Relaxed structures from a DFT study of S substituting for Al at the Σ5 (310)[001] symmetric tilt grain boundary in L12 Al3Sc

They can include metastable forms and reference structures, such as a clean host or a free molecule. Learned potentials proposed many of the starting structures, and made any amorphous part.

A periodic cell (Al131SSc44), relaxed in r2SCAN with the first 24 atoms held:
176
Lattice="8.1732 0 0 4.0866 12.923 0 0 0 29.1493" pbc="T T T"
Al 3.065 8.679 0.652
Al 7.152 8.679 0.652
Al 3.065 2.18 0.864
Al 7.152 2.18 0.864
Al 1.022 0.281 1.239
Al 5.108 0.281 1.239
Al 5.108 6.674 1.205
Al 9.195 6.674 1.205
Al 3.065 4.714 1.862
Al 7.152 4.714 1.862
Sc 7.152 11.267 1.947
Sc 11.238 11.267 1.947
Al 3.065 8.885 27.265
Al 7.152 8.885 27.265
Al 3.065 2.257 27.366
Al 7.152 2.257 27.366
Sc 5.108 10.694 28.375
Sc 9.195 10.694 28.375
Al 7.152 12.734 28.604
Al 11.238 12.734 28.604
Sc 5.108 3.984 28.725
Sc 9.195 3.984 28.725
Al 3.065 6.12 28.768
Al 7.152 6.12 28.768
Al 5.108 9.312 2.427
Al 9.195 9.313 2.43
Al 1.022 2.923 2.5
Al 5.109 2.924 2.502
Sc 3.064 7.361 3.214
Sc 7.152 7.361 3.213
Al 3.065 0.926 3.25
Al 7.152 0.926 3.25
Al 9.194 5.434 3.849
Al 5.107 11.915 3.844
Al 9.194 11.917 3.844
Al 5.107 5.436 3.852
Sc 3.064 3.525 4.533
Sc 7.152 3.525 4.533
Al 7.151 9.956 4.484
Al 11.236 9.956 4.484
Al 1.022 1.576 5.146
Al 5.108 1.575 5.146
Al 5.107 8.023 5.137
Al 9.194 8.017 5.143
Al 3.062 6.089 5.811
Al 7.151 6.089 5.811
Sc 7.149 12.557 5.776
Sc 11.238 12.557 5.776
Al 5.107 10.611 6.427
Al 9.193 10.611 6.413
Al 5.107 4.159 6.464
Al 9.194 4.163 6.466
Al 3.063 2.216 7.102
Al 7.151 2.216 7.102
Sc 3.068 8.664 7.099
Sc 7.144 8.664 7.099
Al 1.02 0.284 7.721
Al 5.107 0.282 7.721
Al 5.106 6.724 7.736
Al 9.193 6.731 7.754
Al 7.142 11.269 8.345
Al 11.243 11.269 8.345
Sc 3.071 4.79 8.414
Sc 7.14 4.791 8.415
Al 5.106 9.301 9.027
Al 9.192 9.367 8.967
Al 1.018 2.86 9.067
Al 5.106 2.861 9.071
Sc 3.065 0.91 9.664
Sc 7.146 0.91 9.663
Al 3.076 7.361 9.748
Al 7.133 7.362 9.748
Al 9.192 5.431 10.341
Al 5.105 11.914 10.282
Al 9.193 11.931 10.293
Al 5.105 5.489 10.399
Sc 7.135 9.998 10.872
Sc 11.249 9.996 10.872
Al 3.084 3.455 11.024
Al 7.127 3.455 11.023
Al 9.191 8.148 11.472
Al 1.019 1.512 11.648
Al 5.106 1.548 11.66
Al 5.106 8.059 11.816
Al 7.149 12.497 12.314
Al 11.234 12.497 12.315
Sc 2.942 6.057 12.439
Sc 7.27 6.056 12.437
Al 9.194 3.956 12.674
Al 5.105 4.085 12.726
Al 5.104 10.66 12.798
Al 9.192 10.687 12.764
S 9.192 7.317 13.607
Sc 3.071 2.233 13.823
Sc 7.14 2.232 13.822
Al 1.018 0.173 14.04
Al 5.105 0.184 14.032
Al 5.108 6.769 14.221
Sc 2.983 8.904 14.171
Sc 7.23 8.904 14.171
Al 9.197 4.265 15.226
Al 5.109 4.223 15.28
Al 5.107 10.697 15.449
Al 9.193 10.711 15.445
Al 3.02 6.217 15.816
Al 7.198 6.216 15.815
Al 7.155 12.617 15.822
Al 11.234 12.618 15.823
Sc 1.022 1.625 16.528
Sc 5.108 1.635 16.532
Al 9.197 8.143 16.477
Al 5.111 8.171 16.474
Al 3.055 3.593 17.013
Al 7.162 3.594 17.013
Al 7.16 9.981 17.102
Al 11.229 9.982 17.101
Sc 5.108 5.544 17.829
Sc 9.196 5.546 17.81
Al 5.108 11.98 17.838
Al 9.195 11.975 17.836
Al 3.065 1 18.435
Al 7.154 0.999 18.434
Al 3.062 7.472 18.45
Al 7.157 7.471 18.451
Al 1.023 2.954 19.074
Al 5.109 2.954 19.076
Sc 5.108 9.395 19.133
Sc 9.195 9.397 19.149
Al 3.065 4.89 19.739
Al 7.151 4.89 19.739
Al 7.148 11.346 19.739
Al 11.241 11.346 19.738
Sc 1.023 0.364 20.372
Sc 5.109 0.363 20.369
Al 5.109 6.826 20.407
Al 9.196 6.826 20.408
Al 3.065 2.31 21.02
Al 7.152 2.31 21.02
Al 3.067 8.758 21.06
Al 7.151 8.758 21.06
Sc 5.109 4.251 21.695
Sc 9.195 4.253 21.695
Al 5.11 10.707 21.695
Al 9.195 10.708 21.696
Al 3.065 6.188 22.333
Al 7.152 6.188 22.333
Al 7.152 12.645 22.316
Al 11.239 12.645 22.316
Al 1.022 1.668 22.951
Al 5.109 1.668 22.953
Sc 5.109 8.127 23.007
Sc 9.196 8.13 23.01
Al 3.066 3.62 23.627
Al 7.152 3.62 23.627
Al 7.153 10.069 23.653
Al 11.24 10.068 23.653
Al 5.108 5.555 24.325
Al 9.195 5.556 24.326
Sc 5.109 12.023 24.256
Sc 9.196 12.023 24.255
Al 3.067 1.017 24.883
Al 7.152 1.017 24.883
Al 3.067 7.45 24.946
Al 7.154 7.45 24.946
Sc 1.022 2.958 25.489
Sc 5.109 2.959 25.491
Al 5.108 9.48 25.596
Al 9.195 9.48 25.596
Al 7.151 11.399 26.229
Al 11.237 11.399 26.23
Al 3.065 4.856 26.344
Al 7.153 4.856 26.345
Al 1.022 0.443 26.899
Al 5.108 0.443 26.9
Sc 5.108 6.896 26.945
Sc 9.195 6.898 26.945

A periodic cell (Al131SSc44), relaxed in r2SCAN with the first 24 atoms held:
176
Lattice="8.1732 0 0 4.0866 12.923 0 0 0 29.1493" pbc="T T T"
Al 3.065 8.679 0.652
Al 7.152 8.679 0.652
Al 3.065 2.18 0.864
Al 7.152 2.18 0.864
Al 1.022 0.281 1.239
Al 5.108 0.281 1.239
Al 5.108 6.674 1.205
Al 9.195 6.674 1.205
Al 3.065 4.714 1.862
Al 7.152 4.714 1.862
Sc 7.152 11.267 1.947
Sc 11.238 11.267 1.947
Al 3.065 8.885 27.265
Al 7.152 8.885 27.265
Al 3.065 2.257 27.366
Al 7.152 2.257 27.366
Sc 5.108 10.694 28.375
Sc 9.195 10.694 28.375
Al 7.152 12.734 28.604
Al 11.238 12.734 28.604
Sc 5.108 3.984 28.725
Sc 9.195 3.984 28.725
Al 3.065 6.12 28.768
Al 7.152 6.12 28.768
Al 5.108 9.311 2.428
Al 9.195 9.31 2.434
Al 1.022 2.92 2.501
Al 5.109 2.917 2.502
Sc 3.066 7.356 3.217
Sc 7.15 7.355 3.216
Al 3.063 0.918 3.253
Al 7.155 0.918 3.253
Al 5.108 5.425 3.85
Al 5.108 11.905 3.849
Al 9.194 11.909 3.847
Al 9.195 5.427 3.851
Sc 3.065 3.514 4.533
Sc 7.152 3.514 4.533
Al 7.151 9.945 4.488
Al 11.237 9.944 4.488
Al 1.022 1.56 5.147
Al 5.108 1.558 5.145
Al 5.108 8.012 5.148
Al 9.194 8.009 5.147
Al 3.061 6.076 5.812
Al 7.152 6.076 5.812
Sc 7.147 12.535 5.786
Sc 11.24 12.535 5.786
Al 5.107 10.593 6.449
Al 9.194 10.588 6.436
Al 5.108 4.14 6.465
Al 9.194 4.149 6.463
Al 3.065 2.193 7.102
Al 7.148 2.193 7.103
Sc 3.072 8.647 7.104
Sc 7.141 8.647 7.103
Al 5.106 0.248 7.73
Al 1.02 0.252 7.73
Al 5.106 6.713 7.741
Al 9.192 6.718 7.752
Sc 3.065 4.773 8.414
Sc 7.145 4.774 8.414
Al 7.143 11.23 8.376
Al 11.241 11.23 8.375
Al 9.192 9.289 9.005
Al 1.018 2.819 9.051
Al 5.105 2.838 9.058
Al 5.106 9.27 9.088
Sc 3.064 0.882 9.657
Sc 7.145 0.882 9.657
Al 3.075 7.348 9.745
Al 7.136 7.349 9.744
Al 9.191 5.358 10.341
Al 5.105 11.877 10.299
Al 9.192 11.929 10.285
Al 5.104 5.452 10.356
Al 3.068 3.414 11.001
Al 7.141 3.414 11.001
Sc 7.244 9.948 10.968
Sc 11.14 9.947 10.968
Al 5.106 1.498 11.648
Al 9.192 7.801 11.604
Al 1.018 1.486 11.652
Al 5.106 8.086 11.787
Al 7.118 12.534 12.314
Al 11.265 12.534 12.313
Sc 3.08 5.965 12.378
Sc 7.131 5.966 12.378
Al 5.105 4 12.672
Al 9.191 3.989 12.69
S 9.195 9.829 12.714
Al 5.106 10.657 12.794
Sc 3.078 2.234 13.811
Sc 7.132 2.236 13.811
Al 1.018 0.208 14.034
Al 5.106 0.154 14.024
Al 9.193 6.777 14.185
Al 5.107 6.855 14.193
Sc 3.006 8.968 14.165
Sc 7.206 8.967 14.164
Al 5.107 4.286 15.206
Al 9.194 4.256 15.219
Al 5.105 10.762 15.435
Al 9.193 10.817 15.468
Al 3.07 6.268 15.774
Al 7.144 6.268 15.774
Al 7.165 12.661 15.803
Al 11.223 12.66 15.803
Al 5.107 8.239 16.441
Al 9.195 8.261 16.412
Sc 1.021 1.677 16.516
Sc 5.106 1.696 16.528
Al 3.064 3.636 17.005
Al 7.15 3.635 17.005
Al 7.141 10.034 17.089
Al 11.244 10.034 17.091
Sc 5.107 5.586 17.794
Sc 9.194 5.591 17.781
Al 5.107 12.029 17.841
Al 9.194 12.043 17.848
Al 3.059 1.037 18.432
Al 7.156 1.038 18.431
Al 3.065 7.518 18.424
Al 7.151 7.517 18.424
Al 1.022 2.994 19.064
Al 5.108 2.995 19.067
Sc 5.106 9.426 19.122
Sc 9.193 9.431 19.112
Al 3.061 4.929 19.722
Al 7.152 4.929 19.722
Al 7.147 11.38 19.732
Al 11.239 11.38 19.733
Sc 1.021 0.4 20.378
Sc 5.108 0.397 20.368
Al 5.107 6.858 20.391
Al 9.194 6.859 20.385
Al 3.064 2.343 21.013
Al 7.15 2.343 21.013
Al 3.064 8.788 21.047
Al 7.152 8.788 21.047
Sc 5.107 4.281 21.682
Sc 9.195 4.282 21.683
Al 5.107 10.732 21.689
Al 9.194 10.732 21.688
Al 3.065 6.215 22.316
Al 7.151 6.215 22.317
Al 7.152 12.668 22.313
Al 11.237 12.668 22.313
Al 1.021 1.692 22.948
Al 5.108 1.691 22.947
Sc 5.109 8.149 22.999
Sc 9.195 8.148 22.997
Al 3.065 3.639 23.62
Al 7.151 3.639 23.62
Al 7.153 10.086 23.644
Al 11.238 10.086 23.644
Al 5.108 5.572 24.317
Al 9.194 5.573 24.317
Sc 5.108 12.039 24.252
Sc 9.195 12.039 24.253
Al 3.065 1.032 24.879
Al 7.151 1.032 24.879
Al 3.066 7.465 24.939
Al 7.152 7.465 24.939
Sc 1.021 2.972 25.488
Sc 5.108 2.972 25.489
Al 5.108 9.489 25.591
Al 9.195 9.49 25.591
Al 7.151 11.405 26.228
Al 11.237 11.405 26.227
Al 3.065 4.865 26.341
Al 7.151 4.865 26.341
Al 1.021 0.448 26.898
Al 5.108 0.448 26.897
Sc 5.108 6.902 26.943
Sc 9.195 6.903 26.942

A periodic cell (Al131SSc44), relaxed in r2SCAN with the first 24 atoms held:
176
Lattice="8.1732 0 0 4.0866 12.923 0 0 0 29.1493" pbc="T T T"
Al 3.065 8.679 0.652
Al 7.152 8.679 0.652
Al 3.065 2.18 0.864
Al 7.152 2.18 0.864
Al 1.022 0.281 1.239
Al 5.108 0.281 1.239
Al 5.108 6.674 1.205
Al 9.195 6.674 1.205
Al 3.065 4.714 1.862
Al 7.152 4.714 1.862
Sc 7.152 11.267 1.947
Sc 11.238 11.267 1.947
Al 3.065 8.885 27.265
Al 7.152 8.885 27.265
Al 3.065 2.257 27.366
Al 7.152 2.257 27.366
Sc 5.108 10.694 28.375
Sc 9.195 10.694 28.375
Al 7.152 12.734 28.604
Al 11.238 12.734 28.604
Sc 5.108 3.984 28.725
Sc 9.195 3.984 28.725
Al 3.065 6.12 28.768
Al 7.152 6.12 28.768
Al 5.108 9.308 2.431
Al 9.195 9.308 2.429
Al 1.022 2.917 2.501
Al 5.109 2.917 2.5
Sc 3.065 7.351 3.214
Sc 7.152 7.35 3.214
Al 3.064 0.918 3.25
Al 7.154 0.918 3.25
Al 5.107 11.903 3.843
Al 9.194 11.903 3.844
Al 5.108 5.422 3.851
Al 9.194 5.422 3.85
Sc 3.066 3.51 4.534
Sc 7.152 3.51 4.535
Al 7.151 9.94 4.481
Al 11.237 9.94 4.481
Al 1.022 1.558 5.147
Al 5.109 1.559 5.144
Al 5.108 8.003 5.139
Al 9.194 8.003 5.141
Al 3.064 6.067 5.812
Al 7.151 6.067 5.812
Sc 7.149 12.537 5.773
Sc 11.239 12.537 5.773
Al 5.107 10.584 6.417
Al 9.195 10.587 6.424
Al 5.108 4.136 6.47
Al 9.195 4.139 6.469
Al 3.064 2.192 7.106
Al 7.15 2.192 7.106
Sc 3.063 8.636 7.095
Sc 7.15 8.636 7.095
Al 1.02 0.257 7.721
Al 5.107 0.262 7.71
Al 5.107 6.697 7.741
Al 9.194 6.699 7.742
Al 7.142 11.232 8.336
Al 11.244 11.232 8.336
Sc 3.061 4.763 8.423
Sc 7.151 4.763 8.424
Al 5.106 9.264 9.013
Al 9.193 9.26 9.018
Al 1.019 2.825 9.068
Al 5.106 2.828 9.079
Sc 3.059 0.874 9.666
Sc 7.152 0.875 9.665
Al 3.062 7.325 9.743
Al 7.151 7.324 9.744
Al 9.192 11.888 10.206
Al 5.105 11.883 10.288
Al 5.105 5.436 10.374
Al 9.192 5.432 10.379
Sc 7.126 9.928 10.861
Sc 11.259 9.929 10.861
Al 3.063 3.406 11.023
Al 7.149 3.406 11.023
Al 5.106 1.449 11.668
Al 1.02 1.475 11.664
Al 9.194 8.023 11.726
Al 5.106 8.028 11.76
Al 7.142 12.445 12.298
Al 11.242 12.446 12.296
Sc 3.07 5.987 12.401
Sc 7.144 5.988 12.4
Al 9.192 10.618 12.555
Al 5.107 3.973 12.684
Al 9.192 3.981 12.699
Al 5.105 10.638 12.78
Sc 3.087 2.158 13.814
Sc 7.124 2.158 13.814
Al 5.106 0.029 14.128
Al 1.019 0.159 14.067
Al 5.107 6.847 14.225
Al 9.194 6.834 14.214
Sc 3.052 8.988 14.155
Sc 7.162 8.989 14.155
S 9.194 10.449 14.779
Al 5.108 4.287 15.212
Al 9.196 4.295 15.221
Al 5.104 10.746 15.467
Al 3.056 6.301 15.808
Al 7.159 6.3 15.808
Al 7.104 12.69 15.928
Al 11.283 12.69 15.93
Sc 1.021 1.725 16.535
Sc 5.107 1.682 16.517
Al 5.106 8.252 16.48
Al 9.196 8.256 16.491
Al 3.071 3.647 17.012
Al 7.145 3.646 17.011
Al 7.152 10.078 17.117
Al 11.234 10.076 17.118
Al 9.193 11.98 17.721
Sc 5.109 5.596 17.799
Sc 9.195 5.575 17.813
Al 5.108 12.044 17.873
Al 3.063 1.055 18.448
Al 7.153 1.056 18.447
Al 3.063 7.524 18.437
Al 7.153 7.525 18.434
Al 1.023 2.999 19.081
Al 5.109 2.999 19.07
Sc 9.193 9.438 19.115
Sc 5.107 9.427 19.155
Al 3.066 4.936 19.735
Al 7.149 4.935 19.736
Al 7.152 11.386 19.736
Al 11.237 11.386 19.736
Sc 1.022 0.414 20.403
Sc 5.109 0.398 20.361
Al 5.108 6.86 20.405
Al 9.195 6.862 20.399
Al 3.069 2.347 21.022
Al 7.146 2.348 21.021
Al 3.067 8.792 21.055
Al 7.151 8.794 21.056
Sc 5.108 4.286 21.693
Sc 9.195 4.282 21.693
Al 5.109 10.739 21.699
Al 9.194 10.738 21.686
Al 3.065 6.218 22.327
Al 7.151 6.218 22.328
Al 7.155 12.67 22.316
Al 11.235 12.67 22.316
Al 5.109 1.691 22.948
Al 1.021 1.695 22.958
Sc 5.109 8.152 23.007
Sc 9.195 8.153 23.001
Al 3.065 3.644 23.627
Al 7.152 3.644 23.628
Al 7.153 10.09 23.649
Al 11.239 10.09 23.65
Al 5.108 5.576 24.325
Al 9.195 5.576 24.325
Sc 5.109 12.042 24.257
Sc 9.196 12.041 24.257
Al 3.067 1.033 24.883
Al 7.152 1.033 24.884
Al 3.066 7.465 24.944
Al 7.153 7.465 24.944
Sc 1.022 2.973 25.493
Sc 5.108 2.973 25.491
Al 5.108 9.492 25.594
Al 9.195 9.492 25.594
Al 7.151 11.406 26.23
Al 11.238 11.406 26.231
Al 3.065 4.867 26.343
Al 7.152 4.866 26.343
Al 1.021 0.449 26.901
Al 5.108 0.451 26.9
Sc 5.108 6.904 26.947
Sc 9.195 6.904 26.948

A periodic cell (Al131SSc44), relaxed in r2SCAN with the first 24 atoms held:
176
Lattice="8.1732 0 0 4.0866 12.923 0 0 0 29.1493" pbc="T T T"
Al 3.065 8.679 0.652
Al 7.152 8.679 0.652
Al 3.065 2.18 0.864
Al 7.152 2.18 0.864
Al 1.022 0.281 1.239
Al 5.108 0.281 1.239
Al 5.108 6.674 1.205
Al 9.195 6.674 1.205
Al 3.065 4.714 1.862
Al 7.152 4.714 1.862
Sc 7.152 11.267 1.947
Sc 11.238 11.267 1.947
Al 3.065 8.885 27.265
Al 7.152 8.885 27.265
Al 3.065 2.257 27.366
Al 7.152 2.257 27.366
Sc 5.108 10.694 28.375
Sc 9.195 10.694 28.375
Al 7.152 12.734 28.604
Al 11.238 12.734 28.604
Sc 5.108 3.984 28.725
Sc 9.195 3.984 28.725
Al 3.065 6.12 28.768
Al 7.152 6.12 28.768
Al 5.108 9.318 2.432
Al 9.194 9.319 2.433
Al 1.022 2.926 2.505
Al 5.108 2.925 2.506
Sc 3.065 7.369 3.217
Sc 7.152 7.369 3.217
Al 3.066 0.932 3.257
Al 7.151 0.932 3.257
Al 5.108 5.441 3.853
Al 9.195 5.442 3.852
Al 5.108 11.926 3.851
Al 9.194 11.924 3.852
Sc 3.067 3.534 4.541
Sc 7.152 3.534 4.54
Al 7.151 9.97 4.488
Al 11.238 9.97 4.488
Al 5.108 8.036 5.144
Al 9.195 8.035 5.144
Al 1.022 1.587 5.157
Al 5.108 1.586 5.157
Al 3.062 6.103 5.816
Al 7.153 6.103 5.816
Sc 7.15 12.572 5.791
Sc 11.237 12.572 5.791
Al 5.108 10.63 6.435
Al 9.195 10.631 6.438
Al 5.108 4.176 6.477
Al 9.195 4.171 6.476
Al 3.065 2.233 7.121
Al 7.149 2.232 7.121
Sc 3.064 8.692 7.097
Sc 7.15 8.691 7.097
Al 1.021 0.307 7.746
Al 5.107 0.306 7.744
Al 5.107 6.753 7.736
Al 9.194 6.753 7.741
Sc 3.063 4.813 8.436
Sc 7.15 4.814 8.435
Al 7.151 11.287 8.369
Al 11.237 11.287 8.369
Al 5.107 9.335 9.029
Al 9.194 9.333 9.031
Al 1.02 2.881 9.076
Al 5.106 2.882 9.09
Sc 3.061 0.94 9.699
Sc 7.152 0.94 9.698
Al 3.066 7.408 9.709
Al 7.148 7.408 9.71
Al 5.106 5.499 10.349
Al 9.192 5.512 10.345
Al 5.107 11.94 10.316
Al 9.194 11.938 10.305
Sc 7.152 9.992 10.899
Sc 11.235 9.991 10.898
Al 3.031 3.488 11.068
Al 7.183 3.488 11.068
Al 1.021 1.588 11.696
Al 5.108 1.571 11.674
Al 5.107 8.113 11.739
Al 9.193 8.118 11.768
Sc 3.065 6.108 12.296
Sc 7.15 6.108 12.297
Al 7.155 12.496 12.325
Al 11.232 12.497 12.325
Al 5.107 4.101 12.717
Al 9.194 4.199 12.849
Al 5.105 10.678 12.784
Al 9.194 10.693 12.783
Sc 3.06 2.233 13.831
Sc 7.156 2.233 13.835
Al 1.021 0.151 14.026
Al 5.108 0.196 14.037
Al 5.107 6.786 14.136
Sc 3.048 8.946 14.132
Sc 7.167 8.947 14.131
Al 9.194 6.729 14.169
S 9.198 3.545 15.087
Al 5.11 4.189 15.257
Al 5.105 10.7 15.447
Al 9.194 10.729 15.441
Al 3.105 6.291 15.76
Al 7.112 6.29 15.76
Al 7.152 12.618 15.806
Al 11.24 12.615 15.805
Al 5.107 8.167 16.41
Al 9.196 8.155 16.397
Sc 5.112 1.606 16.543
Sc 1.021 1.565 16.557
Al 3.116 3.539 17.109
Al 7.103 3.54 17.108
Al 7.154 9.952 17.069
Al 11.233 9.951 17.069
Sc 9.195 5.479 17.684
Sc 5.107 5.538 17.797
Al 5.109 11.944 17.837
Al 9.196 11.954 17.842
Al 3.079 0.96 18.443
Al 7.14 0.96 18.447
Al 3.055 7.445 18.414
Al 7.161 7.445 18.413
Al 1.022 2.941 19.058
Al 5.11 2.938 19.092
Sc 5.108 9.363 19.102
Sc 9.194 9.359 19.098
Al 3.06 4.881 19.719
Al 7.154 4.88 19.719
Al 7.152 11.314 19.733
Al 11.237 11.314 19.734
Sc 1.024 0.348 20.359
Sc 5.109 0.337 20.377
Al 5.108 6.805 20.381
Al 9.195 6.797 20.363
Al 3.068 2.298 21.015
Al 7.149 2.297 21.015
Al 3.062 8.736 21.038
Al 7.155 8.736 21.038
Sc 5.109 4.243 21.699
Sc 9.195 4.239 21.681
Al 5.109 10.686 21.68
Al 9.196 10.682 21.684
Al 3.063 6.177 22.316
Al 7.155 6.176 22.316
Al 7.151 12.625 22.31
Al 11.241 12.625 22.31
Al 1.022 1.655 22.944
Al 5.109 1.656 22.95
Sc 5.109 8.11 22.99
Sc 9.195 8.11 22.993
Al 3.065 3.61 23.621
Al 7.154 3.61 23.622
Al 7.153 10.054 23.64
Al 11.239 10.053 23.64
Sc 5.109 12.01 24.246
Sc 9.196 12.01 24.249
Al 5.109 5.548 24.321
Al 9.195 5.547 24.318
Al 3.066 1.009 24.879
Al 7.153 1.009 24.879
Al 3.066 7.444 24.939
Al 7.154 7.444 24.939
Sc 1.022 2.952 25.485
Sc 5.109 2.953 25.487
Al 5.108 9.472 25.588
Al 9.195 9.471 25.587
Al 7.151 11.393 26.225
Al 11.238 11.393 26.225
Al 3.064 4.853 26.341
Al 7.153 4.852 26.342
Al 1.021 0.437 26.894
Al 5.109 0.438 26.896
Sc 5.108 6.893 26.941
Sc 9.195 6.893 26.942

A periodic cell (Al131SSc44), relaxed in r2SCAN with the first 24 atoms held:
176
Lattice="8.1732 0 0 4.0866 12.923 0 0 0 29.1493" pbc="T T T"
Al 3.065 8.679 0.652
Al 7.152 8.679 0.652
Al 3.065 2.18 0.864
Al 7.152 2.18 0.864
Al 1.022 0.281 1.239
Al 5.108 0.281 1.239
Al 5.108 6.674 1.205
Al 9.195 6.674 1.205
Al 3.065 4.714 1.862
Al 7.152 4.714 1.862
Sc 7.152 11.267 1.947
Sc 11.238 11.267 1.947
Al 3.065 8.885 27.265
Al 7.152 8.885 27.265
Al 3.065 2.257 27.366
Al 7.152 2.257 27.366
Sc 5.108 10.694 28.375
Sc 9.195 10.694 28.375
Al 7.152 12.734 28.604
Al 11.238 12.734 28.604
Sc 5.108 3.984 28.725
Sc 9.195 3.984 28.725
Al 3.065 6.12 28.768
Al 7.152 6.12 28.768
Al 5.108 9.317 2.429
Al 9.195 9.317 2.43
Al 1.023 2.925 2.502
Al 5.108 2.925 2.502
Sc 3.065 7.368 3.215
Sc 7.151 7.367 3.212
Al 3.065 0.928 3.253
Al 7.152 0.928 3.252
Al 5.107 5.442 3.846
Al 9.195 5.441 3.846
Al 5.108 11.92 3.848
Al 9.194 11.92 3.848
Sc 3.066 3.532 4.533
Sc 7.152 3.533 4.531
Al 7.151 9.963 4.488
Al 11.237 9.963 4.488
Al 1.021 1.581 5.146
Al 5.108 1.581 5.146
Al 5.109 8.034 5.142
Al 9.194 8.034 5.142
Al 3.064 6.102 5.806
Al 7.15 6.104 5.806
Sc 7.15 12.563 5.786
Sc 11.237 12.563 5.786
Al 5.108 10.619 6.435
Al 9.194 10.619 6.434
Al 5.108 4.175 6.46
Al 9.195 4.174 6.46
Al 3.064 2.228 7.101
Al 7.151 2.229 7.096
Sc 3.063 8.68 7.101
Sc 7.15 8.684 7.101
Al 1.02 0.293 7.728
Al 5.106 0.292 7.727
Al 5.107 6.752 7.734
Al 9.193 6.751 7.734
Sc 3.063 4.817 8.407
Sc 7.149 4.819 8.408
Al 7.15 11.268 8.37
Al 11.236 11.27 8.364
Al 1.019 2.88 9.046
Al 5.107 2.88 9.046
Al 5.11 9.323 9.044
Al 9.19 9.323 9.045
Sc 3.063 0.93 9.665
Sc 7.149 0.935 9.659
Al 3.063 7.395 9.727
Al 7.149 7.401 9.732
Al 5.105 5.511 10.342
Al 9.192 5.511 10.342
Al 5.105 11.925 10.294
Al 9.193 11.925 10.293
Sc 7.149 9.986 10.937
Sc 11.237 9.979 10.906
Al 3.062 3.483 11.003
Al 7.149 3.503 10.973
Al 1.018 1.57 11.634
Al 5.109 1.57 11.634
Al 5.102 8.098 11.775
Al 9.197 8.099 11.775
Al 11.235 12.513 12.232
Sc 3.063 6.07 12.335
Sc 7.15 6.071 12.339
Al 7.149 12.518 12.275
Al 5.09 4.111 12.681
Al 9.208 4.111 12.681
Al 5.082 10.703 12.828
Al 9.217 10.703 12.828
Sc 7.149 2.362 13.654
Sc 3.062 2.251 13.803
Al 1.06 0.196 13.985
Al 5.063 0.198 13.984
Al 5.107 6.771 14.193
Al 9.195 6.773 14.194
Sc 3.064 8.896 14.172
Sc 7.15 8.92 14.172
Al 5.146 4.188 15.24
Al 9.159 4.192 15.24
S 7.151 0.377 15.26
Al 5.066 10.735 15.488
Al 9.233 10.734 15.489
Al 3.065 6.213 15.783
Al 7.152 6.243 15.801
Al 7.15 12.631 15.841
Al 5.117 8.169 16.447
Al 9.187 8.17 16.448
Sc 0.918 1.603 16.518
Sc 5.213 1.6 16.517
Al 3.066 3.544 16.963
Al 7.152 3.638 17.078
Al 7.149 9.973 17.09
Al 11.237 9.976 17.076
Sc 5.093 5.534 17.801
Sc 9.209 5.535 17.802
Al 5.122 11.954 17.856
Al 9.18 11.954 17.857
Al 3.065 0.973 18.402
Al 3.065 7.472 18.412
Al 7.151 7.465 18.423
Al 7.152 1.008 18.518
Al 1.04 2.948 19.073
Al 5.091 2.947 19.073
Sc 5.103 9.366 19.131
Sc 9.198 9.366 19.131
Al 3.064 4.877 19.729
Al 7.151 4.881 19.728
Al 7.151 11.323 19.714
Al 11.238 11.322 19.744
Sc 5.099 0.35 20.376
Sc 1.032 0.35 20.377
Al 5.109 6.814 20.398
Al 9.194 6.814 20.397
Al 3.064 2.303 21.015
Al 7.151 2.304 21.014
Al 3.065 8.747 21.059
Al 7.152 8.748 21.052
Sc 5.106 4.246 21.689
Sc 9.197 4.246 21.689
Al 5.104 10.69 21.695
Al 9.198 10.691 21.696
Al 3.065 6.182 22.326
Al 7.151 6.18 22.328
Al 7.152 12.633 22.311
Al 11.239 12.63 22.316
Al 1.019 1.661 22.948
Al 5.111 1.662 22.948
Sc 5.11 8.116 23.006
Sc 9.194 8.116 23.006
Al 3.066 3.612 23.623
Al 7.152 3.617 23.625
Al 11.239 10.059 23.647
Al 7.153 10.059 23.65
Al 9.197 5.55 24.325
Al 5.106 5.55 24.324
Sc 5.11 12.016 24.252
Sc 9.194 12.017 24.253
Al 3.066 1.013 24.882
Al 7.153 1.011 24.881
Al 3.066 7.446 24.946
Al 7.152 7.445 24.944
Sc 1.021 2.955 25.488
Sc 5.109 2.955 25.488
Al 5.107 9.475 25.593
Al 9.195 9.475 25.593
Al 7.151 11.396 26.229
Al 11.238 11.395 26.228
Al 3.065 4.854 26.343
Al 7.152 4.853 26.343
Al 1.022 0.441 26.897
Al 5.108 0.441 26.897
Sc 5.108 6.894 26.945
Sc 9.195 6.895 26.945
